Relaxed point defects in Sc2S3 (Fddd)

Each is one defect in a periodic cell, named by the atoms that it adds and removes. Nearby atoms may have rearranged, and its site needn't be the most stable one. Unless it was free, the lattice is the bulk crystal's, which may come from another functional.

Be in place of one Sc atom (BeS36Sc23, charge +1), relaxed in r2SCAN:
60
Lattice="0 -10.4182 0 0 -5.2091 11.0591 -11.1225 -5.2091 0" pbc="T T T"
Sc -6.474 -9.082 0.876
S -6.448 -6.508 0.941
Sc -2.779 -3.896 0.914
S -2.728 -11.764 0.978
Be -0.067 -9.385 1.007
S -2.815 -6.455 0.973
S -10.333 -6.118 0.974
S -6.574 -11.614 1.054
S -9.808 -12.849 1.257
S -8.598 -13.975 2.569
Sc -8.382 -6.511 2.603
Sc -4.613 -11.687 2.706
S -4.707 -9.065 2.739
S -8.323 -9.017 2.714
S -0.962 -3.947 2.741
Sc -0.945 -11.746 2.829
S -1.063 -9.159 2.839
Sc -1.008 -6.559 2.788
Sc -4.656 -6.463 2.782
S -4.567 -3.875 2.765
Sc -8.275 -11.503 3.004
S -10.11 -16.808 4.495
S -6.615 -6.442 4.462
S -2.831 -11.774 4.553
S -10.318 -11.716 4.575
S -6.408 -11.6 4.581
Sc -6.425 -9.007 4.626
S -2.75 -6.461 4.565
Sc -2.768 -3.898 4.626
Sc -10.293 -14.271 4.653
Sc -8.364 -16.9 6.422
S -8.271 -9.027 6.42
S -8.43 -14.338 6.466
S -4.557 -14.263 6.504
Sc -4.585 -11.704 6.461
S -4.631 -9.14 6.452
S -0.867 -9.055 6.522
Sc -0.94 -6.474 6.501
S -0.976 -3.933 6.546
S -6.509 -16.908 8.225
Sc -6.487 -14.299 8.216
S -10.256 -11.724 8.31
S -6.397 -11.719 8.256
S -2.821 -11.694 8.303
Sc -10.103 -9.127 8.282
Sc -6.464 -9.106 8.272
Sc -2.765 -9.094 8.261
S -2.728 -6.487 8.318
S -10.09 -16.944 8.361
Sc -10.181 -14.334 8.371
Sc -2.77 -14.308 8.368
S -8.256 -9.149 9.939
Sc -8.195 -17.076 10.088
S -8.28 -14.464 10.084
S -4.707 -14.264 10.071
S -0.874 -14.336 10.127
Sc -4.631 -11.702 10.115
S -4.556 -9.152 10.063
S -0.96 -9.058 10.102
Sc -0.923 -6.495 10.137

Be in place of one Sc atom (BeS36Sc23, charge -1), relaxed in r2SCAN:
60
Lattice="0 -10.4182 0 0 -5.2091 11.0591 -11.1225 -5.2091 0" pbc="T T T"
Sc -10.203 -14.301 0.893
Sc -6.493 -9.117 0.91
Sc -2.758 -3.872 0.9
S -10.134 -11.739 0.988
S -6.542 -11.68 0.996
S -2.716 -11.734 0.993
S -6.408 -6.546 0.997
S -10.246 -6.446 0.989
S -2.842 -6.449 0.994
Sc -4.621 -11.714 2.717
Sc -8.333 -6.509 2.703
Sc -0.923 -6.486 2.719
S -8.403 -14.315 2.754
Sc -8.33 -11.706 2.816
Sc -0.934 -11.717 2.812
S -8.261 -9.11 2.793
S -4.684 -9.109 2.79
S -0.867 -9.1 2.754
Sc -4.614 -6.504 2.831
S -4.574 -3.9 2.784
S -0.998 -3.892 2.793
S -10.123 -16.875 4.537
S -10.243 -11.756 4.545
Sc -10.2 -14.306 4.558
S -2.84 -11.765 4.569
S -6.426 -11.669 4.564
Sc -6.458 -9.116 4.628
S -6.542 -6.546 4.559
S -2.698 -6.467 4.566
Sc -2.803 -3.909 4.63
Sc -8.307 -16.953 6.437
S -4.607 -14.268 6.532
Sc -4.636 -11.711 6.469
S -4.681 -9.157 6.541
S -8.264 -9.064 6.508
S -0.828 -9.119 6.518
Sc -0.855 -6.503 6.494
S -1.011 -3.939 6.509
S -8.543 -14.402 6.574
Be -10.284 -15.014 7.476
Sc -10.218 -9.132 8.238
S -10.156 -16.883 8.27
S -6.557 -16.908 8.3
Sc -6.547 -14.3 8.324
S -6.428 -11.705 8.311
S -2.85 -11.723 8.309
S -10.245 -11.613 8.271
Sc -2.732 -9.118 8.327
S -2.692 -6.52 8.282
Sc -2.795 -14.335 8.356
Sc -6.492 -9.096 8.364
Sc -8.357 -16.824 10.143
S -0.882 -14.375 10.091
S -4.681 -14.271 10.092
S -4.595 -9.161 10.098
S -1.033 -9.063 10.137
S -8.418 -8.995 10.08
Sc -0.855 -6.568 10.093
S -8.227 -14.347 10.15
Sc -4.631 -11.715 10.155

Sn in place of one Sc atom (S36Sc23Sn, charge +1), loosely relaxed in r2SCAN:
60
Lattice="0 -10.4182 0 0 -5.2091 11.0591 -11.1225 -5.2091 0" pbc="T T T"
Sc -6.473 -9.108 0.907
Sc -2.798 -3.896 0.909
Sn -10.197 -14.318 0.969
S -10.157 -11.807 0.952
S -2.709 -11.758 0.983
S -6.558 -11.664 0.984
S -6.43 -6.549 0.973
S -2.838 -6.456 0.977
S -10.232 -6.412 0.954
S -8.399 -14.319 2.747
Sc -4.632 -11.716 2.7
S -0.868 -9.118 2.748
Sc -8.301 -6.545 2.733
Sc -0.959 -6.469 2.735
Sc -0.942 -11.756 2.839
Sc -8.327 -11.678 2.839
S -8.284 -9.115 2.756
S -4.697 -9.114 2.762
Sc -4.637 -6.509 2.802
S -4.572 -3.9 2.766
S -0.982 -3.905 2.753
S -10.122 -16.881 4.539
S -10.265 -11.764 4.545
S -2.835 -11.765 4.549
S -6.43 -11.674 4.545
S -2.726 -6.465 4.549
Sc -10.194 -14.322 4.649
Sc -6.471 -9.113 4.62
S -6.54 -6.554 4.553
Sc -2.794 -3.907 4.617
Sc -8.342 -16.93 6.449
Sc -0.927 -6.502 6.449
S -8.399 -14.365 6.503
S -4.572 -14.274 6.507
Sc -4.636 -11.715 6.45
S -4.693 -9.157 6.512
S -8.274 -9.071 6.504
S -0.865 -9.067 6.498
S -0.996 -3.941 6.51
Sc -6.483 -14.312 8.243
Sc -10.193 -9.113 8.211
Sc -2.776 -9.115 8.243
S -10.123 -16.923 8.29
S -6.542 -16.925 8.285
Sc -10.197 -14.324 8.347
Sc -2.792 -14.308 8.342
S -10.266 -11.718 8.288
S -6.423 -11.712 8.294
S -2.843 -11.716 8.29
Sc -6.483 -9.122 8.343
S -2.722 -6.505 8.288
Sc -8.311 -16.92 10.109
S -8.279 -14.373 10.079
S -0.845 -14.368 10.086
S -4.69 -14.282 10.081
Sc -4.632 -11.725 10.137
S -4.575 -9.165 10.075
S -8.422 -9.073 10.086
S -0.984 -9.065 10.084
Sc -0.952 -6.52 10.11

Sn in place of one Sc atom (S36Sc23Sn, charge -1), loosely relaxed in r2SCAN:
60
Lattice="0 -10.4182 0 0 -5.2091 11.0591 -11.1225 -5.2091 0" pbc="T T T"
Sc -10.188 -14.319 0.914
Sc -6.405 -9.155 0.936
Sc -2.837 -3.873 0.938
S -10.102 -11.758 0.973
S -6.509 -11.72 1.017
S -2.745 -11.722 1.02
S -6.407 -6.582 0.982
S -10.275 -6.46 0.969
S -2.841 -6.439 0.986
Sc -8.338 -6.536 2.691
Sc -0.908 -6.489 2.698
S -8.405 -14.344 2.76
Sc -8.324 -11.739 2.823
Sc -4.626 -11.72 2.753
Sc -0.927 -11.707 2.822
S -8.25 -9.138 2.757
S -4.653 -9.118 2.811
S -0.847 -9.099 2.761
Sc -4.627 -6.517 2.824
S -4.593 -3.898 2.81
S -0.996 -3.89 2.755
S -10.127 -16.89 4.539
S -10.243 -11.767 4.549
S -6.545 -6.582 4.531
S -2.706 -6.451 4.531
Sc -10.188 -14.328 4.618
S -2.826 -11.762 4.575
S -6.426 -11.691 4.572
Sc -6.483 -9.132 4.618
Sc -2.76 -3.905 4.617
Sc -8.316 -16.966 6.446
S -8.289 -14.429 6.434
S -0.964 -9.02 6.425
Sc -0.933 -6.48 6.449
S -4.537 -14.268 6.505
Sc -4.629 -11.717 6.458
S -4.71 -9.166 6.514
S -8.268 -9.112 6.486
S -0.977 -3.915 6.492
Sc -10.183 -9.119 8.244
S -10.044 -17.026 8.294
S -6.507 -16.982 8.283
Sc -6.43 -14.387 8.255
Sn -10.19 -14.329 8.336
Sc -2.749 -14.267 8.34
S -6.413 -11.761 8.302
S -2.839 -11.671 8.298
S -10.326 -11.63 8.302
Sc -6.503 -9.167 8.344
Sc -2.813 -9.042 8.258
S -2.748 -6.449 8.279
Sc -8.27 -16.977 10.144
S -8.103 -14.449 10.142
S -4.619 -14.28 10.091
S -0.868 -14.331 10.097
Sc -4.625 -11.726 10.144
S -4.626 -9.175 10.092
S -8.381 -9.116 10.103
S -1.143 -8.988 10.143
Sc -0.991 -6.473 10.145

Sn in place of one Sc atom (S36Sc23Sn, atomic moments summing to 0.7 μB), relaxed in r2SCAN:
60
Lattice="0 -10.4182 0 0 -5.2091 11.0591 -11.1225 -5.2091 0" pbc="T T T"
Sc -10.189 -14.318 0.915
Sc -6.448 -9.128 0.932
Sc -2.8 -3.894 0.934
S -10.11 -11.758 0.973
S -6.524 -11.691 0.999
S -2.73 -11.748 1.002
S -6.414 -6.567 0.984
S -10.266 -6.459 0.971
S -2.838 -6.451 0.987
Sc -4.626 -11.722 2.737
Sc -8.339 -6.526 2.7
Sc -0.908 -6.5 2.703
S -8.399 -14.334 2.763
Sc -8.33 -11.726 2.822
Sc -0.92 -11.721 2.822
S -8.259 -9.126 2.765
S -4.68 -9.117 2.785
S -0.854 -9.111 2.767
Sc -4.627 -6.516 2.825
S -4.569 -3.906 2.789
S -0.989 -3.902 2.762
S -10.124 -16.887 4.549
S -6.547 -6.565 4.549
S -2.704 -6.465 4.546
Sc -10.185 -14.329 4.586
S -10.246 -11.771 4.553
S -2.828 -11.766 4.567
S -6.423 -11.683 4.564
Sc -6.48 -9.127 4.62
Sc -2.763 -3.905 4.619
Sc -8.313 -16.956 6.444
Sc -0.935 -6.482 6.442
S -8.353 -14.382 6.49
S -4.551 -14.275 6.51
Sc -4.628 -11.718 6.454
S -4.697 -9.162 6.515
S -8.274 -9.09 6.5
S -0.894 -9.057 6.485
S -0.972 -3.93 6.504
Sc -10.185 -9.115 8.247
S -10.083 -16.971 8.301
S -6.518 -16.965 8.29
Sc -6.427 -14.366 8.26
Sn -10.187 -14.326 8.315
Sc -2.754 -14.291 8.346
S -10.292 -11.682 8.304
S -6.413 -11.749 8.301
S -2.838 -11.692 8.298
Sc -6.496 -9.151 8.349
Sc -2.815 -9.074 8.258
S -2.733 -6.475 8.284
S -8.202 -14.414 10.099
S -4.648 -14.285 10.094
S -0.859 -14.35 10.09
Sc -4.625 -11.725 10.147
S -4.595 -9.168 10.091
S -8.39 -9.1 10.092
S -1.047 -9.03 10.099
Sc -8.286 -16.963 10.15
Sc -0.974 -6.486 10.152

Sb in place of one S atom (S35SbSc24, charge -1), loosely relaxed in r2SCAN:
60
Lattice="0 -10.4182 0 0 -5.2091 11.0591 -11.1225 -5.2091 0" pbc="T T T"
Sc -10.196 -14.339 0.913
S -10.117 -11.79 0.937
S -6.472 -11.664 0.903
Sc -6.483 -9.106 0.907
Sc -2.79 -3.904 0.924
S -2.715 -11.756 0.986
S -10.261 -6.478 0.979
S -6.427 -6.55 0.963
S -2.856 -6.452 0.963
S -8.398 -14.371 2.734
Sc -8.264 -11.786 2.717
Sc -4.611 -11.702 2.703
S -8.237 -9.114 2.721
Sc -8.336 -6.53 2.703
Sc -0.914 -6.522 2.698
Sc -0.923 -11.729 2.819
S -4.686 -9.106 2.751
S -0.859 -9.126 2.754
Sc -4.632 -6.501 2.804
S -4.576 -3.899 2.764
S -1.014 -3.896 2.751
S -10.126 -16.902 4.549
S -6.368 -11.675 4.521
S -6.548 -6.563 4.546
S -2.751 -6.467 4.536
Sc -10.2 -14.335 4.607
S -2.828 -11.772 4.561
Sc -6.482 -9.121 4.589
Sc -2.784 -3.911 4.612
Sb -10.069 -11.509 4.726
Sc -8.342 -16.928 6.444
Sc -4.638 -11.718 6.436
S -8.409 -14.385 6.529
S -4.588 -14.279 6.502
S -4.695 -9.162 6.505
S -8.262 -9.056 6.513
S -0.894 -9.098 6.528
Sc -1.038 -6.538 6.494
S -1.053 -3.937 6.553
Sc -6.5 -14.323 8.235
Sc -10.209 -9.139 8.23
S -10.134 -16.943 8.285
S -6.547 -16.926 8.283
S -6.434 -11.714 8.283
S -2.858 -11.719 8.298
Sc -6.488 -9.111 8.34
Sc -2.789 -9.128 8.253
Sc -10.216 -14.332 8.352
Sc -2.808 -14.329 8.363
S -10.302 -11.736 8.352
S -2.782 -6.515 8.368
Sc -8.34 -16.945 10.126
S -8.287 -14.387 10.075
S -0.871 -14.378 10.078
S -4.709 -14.268 10.076
Sc -4.647 -11.72 10.133
S -4.588 -9.167 10.082
S -8.407 -9.088 10.064
S -0.999 -9.086 10.092
Sc -0.945 -6.521 10.154

Sb in place of one S atom (S35SbSc24, charge +1, atomic moments summing to 1.1 μB), relaxed in r2SCAN:
60
Lattice="0 -10.4182 0 0 -5.2091 11.0591 -11.1225 -5.2091 0" pbc="T T T"
Sc -10.281 -14.328 0.799
Sc -6.458 -9.123 0.884
Sc -2.8 -3.9 0.905
S -10.119 -11.793 0.998
S -2.73 -11.76 0.976
S -6.553 -11.656 0.989
S -6.418 -6.59 0.952
S -10.278 -6.452 0.952
S -2.842 -6.457 0.976
Sc -4.621 -11.684 2.716
Sc -8.384 -6.676 2.656
Sc -0.933 -6.505 2.71
Sb -7.818 -14.325 2.763
Sc -0.939 -11.731 2.81
S -8.257 -9.114 2.761
S -4.685 -9.114 2.758
S -0.785 -9.118 2.76
Sc -4.632 -6.542 2.806
S -4.62 -3.908 2.76
S -1.018 -3.909 2.758
Sc -8.39 -11.554 2.871
S -10.125 -16.863 4.522
S -6.558 -6.557 4.539
S -2.73 -6.468 4.539
S -10.281 -11.782 4.573
S -2.837 -11.766 4.551
S -6.415 -11.627 4.563
Sc -6.453 -9.093 4.635
Sc -2.798 -3.906 4.615
Sc -10.289 -14.33 4.723
Sc -8.346 -16.925 6.443
Sc -4.641 -11.706 6.442
S -8.422 -14.357 6.5
S -4.591 -14.273 6.488
S -8.282 -9.062 6.495
S -4.691 -9.143 6.52
S -0.887 -9.075 6.523
Sc -0.965 -6.498 6.457
S -1.005 -3.947 6.497
Sc -6.492 -14.316 8.231
Sc -10.201 -9.114 8.204
S -10.131 -16.927 8.294
S -6.562 -16.925 8.287
Sc -2.812 -14.313 8.322
S -10.284 -11.718 8.287
S -6.426 -11.715 8.29
S -2.849 -11.714 8.287
Sc -6.496 -9.115 8.347
Sc -2.805 -9.116 8.258
S -2.742 -6.505 8.294
Sc -10.206 -14.324 8.376
Sc -8.337 -16.93 10.141
S -8.282 -14.376 10.078
S -0.886 -14.371 10.052
S -4.694 -14.295 10.064
Sc -4.639 -11.736 10.134
S -4.588 -9.169 10.085
S -8.418 -9.08 10.082
S -1.003 -9.079 10.088
Sc -0.958 -6.528 10.126

Sb in place of one S atom (S35SbSc24, charge +3), loosely relaxed in r2SCAN:
60
Lattice="0 -10.4182 0 0 -5.2091 11.0591 -11.1225 -5.2091 0" pbc="T T T"
Sc -10.354 -14.305 0.714
S -2.736 -11.761 0.936
Sc -6.469 -9.127 0.859
S -2.839 -6.461 0.944
S -10.26 -6.403 0.93
Sc -2.794 -3.902 0.861
S -10.127 -11.808 0.973
S -6.604 -11.692 1.008
S -6.452 -6.555 0.967
Sc -4.593 -11.679 2.643
Sc -8.402 -6.686 2.612
S -0.804 -9.114 2.712
Sc -4.585 -6.567 2.75
Sc -0.94 -6.498 2.704
S -4.621 -3.911 2.747
S -1.017 -3.904 2.723
Sc -0.948 -11.726 2.781
Sc -8.43 -11.555 2.787
S -8.299 -9.114 2.758
S -4.726 -9.124 2.766
Sb -7.002 -14.255 4.251
S -10.118 -16.842 4.471
S -10.266 -11.809 4.543
S -2.854 -11.757 4.513
S -6.469 -11.666 4.52
S -6.614 -6.521 4.488
S -2.736 -6.467 4.521
Sc -6.478 -9.087 4.634
Sc -2.755 -3.9 4.603
Sc -10.398 -14.334 4.696
S -8.433 -14.367 6.449
Sc -0.972 -6.5 6.441
Sc -8.424 -16.981 6.465
S -4.572 -14.261 6.488
Sc -4.579 -11.7 6.476
S -8.3 -9.09 6.465
S -4.723 -9.147 6.483
S -0.917 -9.084 6.526
S -0.994 -3.946 6.483
S -6.588 -16.941 8.248
Sc -10.205 -9.151 8.187
Sc -2.84 -9.097 8.247
S -10.165 -16.933 8.278
Sc -6.466 -14.335 8.269
Sc -2.8 -14.322 8.308
S -10.288 -11.744 8.268
S -6.424 -11.735 8.263
S -2.84 -11.704 8.292
Sc -6.518 -9.135 8.342
S -2.757 -6.501 8.271
Sc -10.269 -14.328 8.405
S -0.917 -14.361 10.025
Sc -8.345 -16.939 10.112
S -8.29 -14.379 10.052
S -4.696 -14.295 10.078
Sc -4.652 -11.72 10.116
S -4.615 -9.159 10.076
S -8.439 -9.088 10.083
S -1.011 -9.073 10.079
Sc -0.973 -6.523 10.091

Sb in place of one S atom (S35SbSc24, atomic moments summing to 0.5 μB), loosely relaxed in r2SCAN:
60
Lattice="0 -10.4182 0 0 -5.2091 11.0591 -11.1225 -5.2091 0" pbc="T T T"
Sc -10.187 -14.342 0.906
S -6.459 -11.666 0.888
Sc -6.478 -9.106 0.901
Sc -2.776 -3.921 0.919
S -10.115 -11.788 0.966
S -2.696 -11.785 0.995
S -10.256 -6.482 0.979
S -6.429 -6.548 0.968
S -2.853 -6.475 0.961
Sc -8.215 -11.802 2.685
Sc -4.594 -11.706 2.701
S -8.245 -9.131 2.722
Sc -0.961 -6.567 2.662
Sc -8.335 -6.543 2.695
S -8.412 -14.366 2.757
Sc -0.914 -11.756 2.823
S -4.688 -9.108 2.755
S -0.861 -9.137 2.757
Sc -4.643 -6.505 2.807
S -0.977 -3.951 2.783
S -4.565 -3.905 2.754
S -6.375 -11.688 4.513
S -6.55 -6.564 4.542
S -2.74 -6.485 4.532
S -10.132 -16.905 4.55
Sc -10.226 -14.37 4.601
S -2.823 -11.783 4.558
Sc -6.478 -9.123 4.593
Sc -2.796 -3.924 4.617
Sb -10.016 -11.416 4.786
Sc -8.334 -16.912 6.441
Sc -4.636 -11.718 6.435
S -8.435 -14.336 6.492
S -4.591 -14.278 6.503
S -4.695 -9.16 6.506
S -0.899 -9.079 6.517
S -8.257 -9.027 6.522
Sc -1.09 -6.531 6.525
S -1.055 -3.944 6.548
Sc -6.508 -14.303 8.226
Sc -10.212 -9.117 8.24
S -10.134 -16.928 8.279
S -6.553 -16.904 8.278
Sc -10.221 -14.322 8.349
S -10.31 -11.727 8.319
S -6.437 -11.705 8.279
S -2.859 -11.718 8.298
Sc -6.481 -9.097 8.346
Sc -2.796 -9.138 8.258
Sc -2.814 -14.318 8.372
S -2.792 -6.512 8.386
Sc -8.347 -16.932 10.115
S -8.29 -14.377 10.071
S -0.87 -14.381 10.086
S -4.719 -14.263 10.07
Sc -4.657 -11.719 10.129
S -4.581 -9.168 10.095
S -8.406 -9.077 10.064
S -0.993 -9.091 10.088
Sc -0.937 -6.524 10.161

Sb in place of one S atom (S35SbSc24, charge +2, atomic moments summing to 0.5 μB), loosely relaxed in r2SCAN:
60
Lattice="0 -10.4182 0 0 -5.2091 11.0591 -11.1225 -5.2091 0" pbc="T T T"
Sc -10.302 -14.333 0.731
Sc -2.822 -3.894 0.845
Sc -6.472 -9.13 0.872
S -6.405 -6.611 0.941
S -10.075 -11.828 1.025
S -2.731 -11.763 0.979
S -6.527 -11.652 0.97
S -10.257 -6.438 0.954
S -2.848 -6.44 0.979
Sc -8.338 -6.661 2.649
Sc -4.618 -11.621 2.715
Sc -0.928 -6.503 2.71
Sb -7.441 -14.323 2.777
Sc -0.931 -11.731 2.809
S -8.26 -9.112 2.76
S -4.682 -9.115 2.757
S -0.72 -9.117 2.759
Sc -4.622 -6.605 2.803
S -4.9 -3.912 2.759
S -1.122 -3.908 2.759
Sc -8.34 -11.565 2.874
S -10.078 -16.827 4.498
S -2.846 -11.784 4.542
S -2.733 -6.464 4.535
S -10.257 -11.801 4.565
S -6.397 -11.61 4.578
Sc -6.471 -9.092 4.647
S -6.525 -6.568 4.553
Sc -2.825 -3.912 4.68
Sc -10.317 -14.327 4.793
Sc -8.336 -16.925 6.449
S -8.435 -14.354 6.517
S -4.611 -14.275 6.494
Sc -4.642 -11.696 6.452
S -8.296 -9.065 6.485
S -4.696 -9.137 6.521
S -0.905 -9.08 6.533
Sc -0.967 -6.498 6.463
S -1.023 -3.944 6.478
Sc -6.507 -14.313 8.243
Sc -10.202 -9.106 8.186
S -10.137 -16.924 8.291
S -6.559 -16.924 8.288
Sc -2.831 -14.31 8.328
S -10.291 -11.714 8.285
S -6.434 -11.714 8.29
S -2.846 -11.715 8.29
Sc -6.51 -9.116 8.336
Sc -2.827 -9.116 8.251
S -2.74 -6.505 8.292
Sc -10.212 -14.329 8.398
S -0.899 -14.362 10.044
Sc -8.332 -16.936 10.132
S -8.297 -14.377 10.089
S -4.697 -14.299 10.062
Sc -4.642 -11.742 10.126
S -4.607 -9.164 10.08
S -8.427 -9.088 10.066
S -1.029 -9.081 10.107
Sc -0.959 -6.525 10.116

As in place of one S atom (AsS35Sc24, charge -1), loosely relaxed in r2SCAN:
60
Lattice="0 -10.4182 0 0 -5.2091 11.0591 -11.1225 -5.2091 0" pbc="T T T"
Sc -10.199 -14.326 0.913
S -10.133 -11.776 0.945
Sc -6.487 -9.11 0.913
Sc -2.781 -3.904 0.92
S -2.72 -11.76 0.977
S -6.528 -11.664 0.956
S -6.427 -6.553 0.969
S -10.256 -6.467 0.977
S -2.851 -6.452 0.97
S -8.399 -14.349 2.734
Sc -4.632 -11.711 2.703
S -8.254 -9.105 2.744
S -0.863 -9.122 2.748
Sc -8.339 -6.51 2.712
Sc -0.896 -6.51 2.734
Sc -8.357 -11.746 2.807
Sc -0.922 -11.711 2.816
S -4.696 -9.11 2.757
Sc -4.627 -6.504 2.805
S -4.57 -3.9 2.762
S -1.006 -3.888 2.753
S -10.129 -16.887 4.545
S -6.399 -11.67 4.536
S -6.547 -6.559 4.55
S -2.746 -6.464 4.544
Sc -10.193 -14.298 4.603
S -2.838 -11.77 4.552
As -10.185 -11.667 4.62
Sc -6.49 -9.118 4.602
Sc -2.774 -3.911 4.608
Sc -8.346 -16.928 6.441
Sc -4.637 -11.716 6.437
Sc -0.936 -6.522 6.425
S -8.396 -14.382 6.524
S -4.58 -14.276 6.499
S -4.694 -9.158 6.507
S -8.273 -9.066 6.504
S -0.875 -9.088 6.517
S -1.011 -3.936 6.524
Sc -6.488 -14.323 8.24
Sc -10.198 -9.133 8.228
Sc -2.773 -9.107 8.24
S -10.128 -16.937 8.288
S -6.55 -16.927 8.285
Sc -10.203 -14.331 8.342
Sc -2.789 -14.331 8.342
S -10.273 -11.728 8.321
S -6.422 -11.713 8.29
S -2.854 -11.717 8.291
Sc -6.49 -9.109 8.339
S -2.731 -6.511 8.317
Sc -8.338 -16.939 10.142
S -8.281 -14.38 10.074
S -0.868 -14.377 10.068
S -4.696 -14.279 10.074
Sc -4.632 -11.726 10.141
S -4.579 -9.169 10.072
S -8.403 -9.08 10.067
S -0.989 -9.076 10.083
Sc -0.933 -6.517 10.141
